Relaxed structures: F-43m BeTe(110) on Fm-3m MgO(100)

3 cells of BeTe(110) on 8 of MgO(100), with [001] along [011]; the film is strained by +4.8% and −1.1% in the plane and −1.1% along its normal. The learned potential PET-MAD placed the film on the substrate, for up to three pairs of terminations. DFT then relaxed up to 6 Å on each side of the interface, with the rest of the substrate held and the rest of the film rigid, and the same atoms of each slab alone.

The interface (30 Be, 72 Mg, 72 O and 30 Te atoms), relaxed in r2SCAN+rVV10:
204
Lattice="5.9181 0 0 0 11.8363 0 0 0 51.2" pbc="T T F"
Mg 2.956 0 6.723
Mg 5.915 0 6.723
O 1.477 1.479 6.707
O 4.436 1.479 6.707
Mg 2.956 2.959 6.723
Mg 5.915 2.959 6.723
O 1.477 4.438 6.707
O 4.436 4.438 6.707
Mg 2.956 5.918 6.723
Mg 5.915 5.918 6.723
O 1.477 7.397 6.707
O 4.436 7.397 6.707
Mg 2.956 8.877 6.723
Mg 5.915 8.877 6.723
O 1.477 10.357 6.707
O 4.436 10.357 6.707
O 2.956 0 8.83
O 5.915 0 8.83
Mg 1.477 1.479 8.811
Mg 4.436 1.479 8.811
O 2.956 2.959 8.83
O 5.915 2.959 8.83
Mg 1.477 4.439 8.811
Mg 4.436 4.439 8.811
O 2.956 5.918 8.83
O 5.915 5.918 8.83
Mg 1.477 7.397 8.811
Mg 4.436 7.397 8.811
O 2.956 8.877 8.83
O 5.915 8.877 8.83
Mg 1.477 10.357 8.811
Mg 4.436 10.357 8.811
Mg 2.957 0 10.906
Mg 5.916 0 10.906
O 1.478 1.479 10.923
O 4.437 1.479 10.923
Mg 2.957 2.959 10.906
Mg 5.916 2.959 10.906
O 1.478 4.438 10.923
O 4.437 4.438 10.923
Mg 2.957 5.918 10.906
Mg 5.916 5.918 10.906
O 1.478 7.397 10.923
O 4.437 7.397 10.923
Mg 2.957 8.877 10.906
Mg 5.916 8.877 10.906
O 1.478 10.356 10.923
O 4.437 10.356 10.923
O 0 0 13.006
O 2.959 0 13.006
Mg 1.48 1.48 13.006
Mg 4.439 1.48 13.006
O 0 2.959 13.006
O 2.959 2.959 13.006
Mg 1.48 4.439 13.006
Mg 4.439 4.439 13.006
O 0 5.918 13.006
O 2.959 5.918 13.006
Mg 1.48 7.398 13.006
Mg 4.439 7.398 13.006
O 0 8.877 13.006
O 2.959 8.877 13.006
Mg 1.48 10.357 13.006
Mg 4.439 10.357 13.006
Mg 0 0 15.098
Mg 2.959 0 15.098
O 1.48 1.48 15.098
O 4.439 1.48 15.098
Mg 0 2.959 15.098
Mg 2.959 2.959 15.098
O 1.48 4.439 15.098
O 4.439 4.439 15.098
Mg 0 5.918 15.098
Mg 2.959 5.918 15.098
O 1.48 7.398 15.098
O 4.439 7.398 15.098
Mg 0 8.877 15.098
Mg 2.959 8.877 15.098
O 1.48 10.357 15.098
O 4.439 10.357 15.098
O 0 0 17.191
O 2.959 0 17.191
Mg 1.48 1.48 17.191
Mg 4.439 1.48 17.191
O 0 2.959 17.191
O 2.959 2.959 17.191
Mg 1.48 4.439 17.191
Mg 4.439 4.439 17.191
O 0 5.918 17.191
O 2.959 5.918 17.191
Mg 1.48 7.398 17.191
Mg 4.439 7.398 17.191
O 0 8.877 17.191
O 2.959 8.877 17.191
Mg 1.48 10.357 17.191
Mg 4.439 10.357 17.191
O 1.48 1.477 19.288
O 4.437 1.478 19.287
Mg 2.959 2.959 19.288
Mg 5.917 2.959 19.287
O 1.48 4.441 19.287
O 4.437 4.441 19.287
Mg 2.959 5.92 19.291
Mg 5.917 5.921 19.291
O 1.48 7.4 19.293
O 4.437 7.4 19.292
Mg 2.959 8.877 19.295
Mg 5.917 8.877 19.295
O 1.48 10.355 19.294
O 4.437 10.355 19.293
Mg 2.959 11.834 19.291
Mg 5.917 11.834 19.291
Mg 1.479 1.478 21.387
Mg 4.437 1.478 21.389
O 2.96 2.959 21.378
O 5.915 2.959 21.371
Mg 1.479 4.44 21.386
Mg 4.437 4.44 21.388
O 2.96 5.92 21.39
O 5.915 5.921 21.383
Mg 1.48 7.399 21.402
Mg 4.435 7.399 21.403
O 2.96 8.877 21.403
O 5.915 8.877 21.396
Mg 1.481 10.356 21.403
Mg 4.435 10.356 21.404
O 2.96 11.835 21.392
O 5.915 11.834 21.384
Mg 0.003 2.96 23.446
Mg 0.003 0.007 23.466
Mg 2.952 0.007 23.493
O 1.472 1.488 23.489
O 4.444 1.488 23.506
Mg 2.953 2.96 23.462
O 1.472 4.432 23.487
O 4.444 4.432 23.504
Mg 0.003 5.911 23.463
Mg 2.952 5.911 23.489
O 1.472 7.39 23.516
O 4.443 7.389 23.538
Mg 0.003 8.877 23.483
Mg 2.95 8.877 23.515
O 1.472 10.364 23.517
O 4.443 10.364 23.54
Te 3.117 0.932 26.719
Te 3.116 4.897 26.719
Te 3.115 8.835 26.723
Be 4.29 2.915 27.274
Be 4.302 6.867 27.273
Be 4.304 10.801 27.272
Be 1.71 0.936 28.724
Te 0.247 2.915 28.746
Be 1.709 4.894 28.724
Be 1.706 8.835 28.724
Te 0.246 6.863 28.756
Te 0.246 10.806 28.757
Te 3.171 0.943 30.725
Be 4.653 2.915 30.73
Te 3.171 4.887 30.725
Be 4.651 6.861 30.733
Te 3.169 8.833 30.723
Be 4.651 10.805 30.733
Be 1.695 0.941 32.693
Te 0.215 2.914 32.693
Be 1.695 4.887 32.693
Te 0.215 6.859 32.693
Be 1.695 8.832 32.693
Te 0.215 10.805 32.693
Te 3.175 0.941 34.666
Be 4.654 2.914 34.666
Te 3.175 4.887 34.666
Be 4.654 6.859 34.666
Te 3.175 8.832 34.666
Be 4.654 10.805 34.666
Be 1.695 0.941 36.639
Te 0.215 2.914 36.639
Be 1.695 4.887 36.639
Te 0.215 6.859 36.639
Be 1.695 8.832 36.639
Te 0.215 10.805 36.639
Te 3.175 0.941 38.612
Be 4.654 2.914 38.612
Te 3.175 4.887 38.612
Be 4.654 6.859 38.612
Te 3.175 8.832 38.612
Be 4.654 10.805 38.612
Be 1.688 0.943 40.564
Te 0.209 2.916 40.578
Be 1.688 4.888 40.564
Te 0.209 6.861 40.578
Be 1.688 8.834 40.564
Te 0.209 10.807 40.578
Te 3.189 0.945 42.534
Te 3.189 4.89 42.534
Te 3.189 8.835 42.534
Be 4.66 2.917 42.59
Be 4.66 6.862 42.59
Be 4.66 10.808 42.59
Be 1.289 0.94 43.984
Be 1.289 4.886 43.984
Be 1.289 8.831 43.984
Te 0.138 2.914 44.607
Te 0.138 6.859 44.607
Te 0.138 10.804 44.607

The strained slab of F-43m BeTe(110) alone (30 Be and 30 Te atoms), relaxed in r2SCAN+rVV10:
60
Lattice="5.9181 0 0 0 11.8363 0 0 0 32" pbc="T T F"
Te 3.072 0.937 7.046
Te 3.069 4.881 7.046
Te 3.072 8.828 7.043
Be 4.223 2.91 7.67
Be 4.22 6.853 7.667
Be 4.223 10.8 7.669
Be 1.676 0.941 9.064
Te 0.202 2.913 9.122
Be 1.674 4.886 9.065
Te 0.202 6.86 9.118
Be 1.675 8.832 9.063
Te 0.204 10.805 9.121
Te 3.143 0.94 11.076
Be 4.62 2.913 11.093
Te 3.142 4.886 11.076
Be 4.621 6.858 11.091
Te 3.141 8.83 11.076
Be 4.621 10.802 11.092
Be 1.671 0.938 13.043
Te 0.192 2.911 13.043
Be 1.671 4.883 13.043
Te 0.192 6.856 13.043
Be 1.671 8.829 13.043
Te 0.192 10.801 13.043
Te 3.151 0.938 15.016
Be 4.631 2.911 15.016
Te 3.151 4.883 15.016
Be 4.631 6.856 15.016
Te 3.151 8.829 15.016
Be 4.631 10.801 15.016
Be 1.671 0.938 16.989
Te 0.192 2.911 16.989
Be 1.671 4.883 16.989
Te 0.192 6.856 16.989
Be 1.671 8.829 16.989
Te 0.192 10.801 16.989
Te 3.151 0.938 18.962
Be 4.631 2.911 18.962
Te 3.151 4.883 18.962
Be 4.631 6.856 18.962
Te 3.151 8.829 18.962
Be 4.631 10.801 18.962
Be 1.665 0.939 20.914
Te 0.185 2.912 20.928
Be 1.665 4.885 20.914
Te 0.185 6.858 20.928
Be 1.665 8.83 20.914
Te 0.185 10.803 20.928
Te 3.166 0.941 22.884
Be 4.636 2.914 22.94
Te 3.166 4.887 22.884
Be 4.636 6.859 22.94
Te 3.166 8.832 22.884
Be 4.636 10.805 22.94
Be 1.266 0.937 24.334
Be 1.266 4.882 24.334
Be 1.266 8.828 24.334
Te 0.114 2.91 24.957
Te 0.114 6.856 24.957
Te 0.114 10.801 24.957
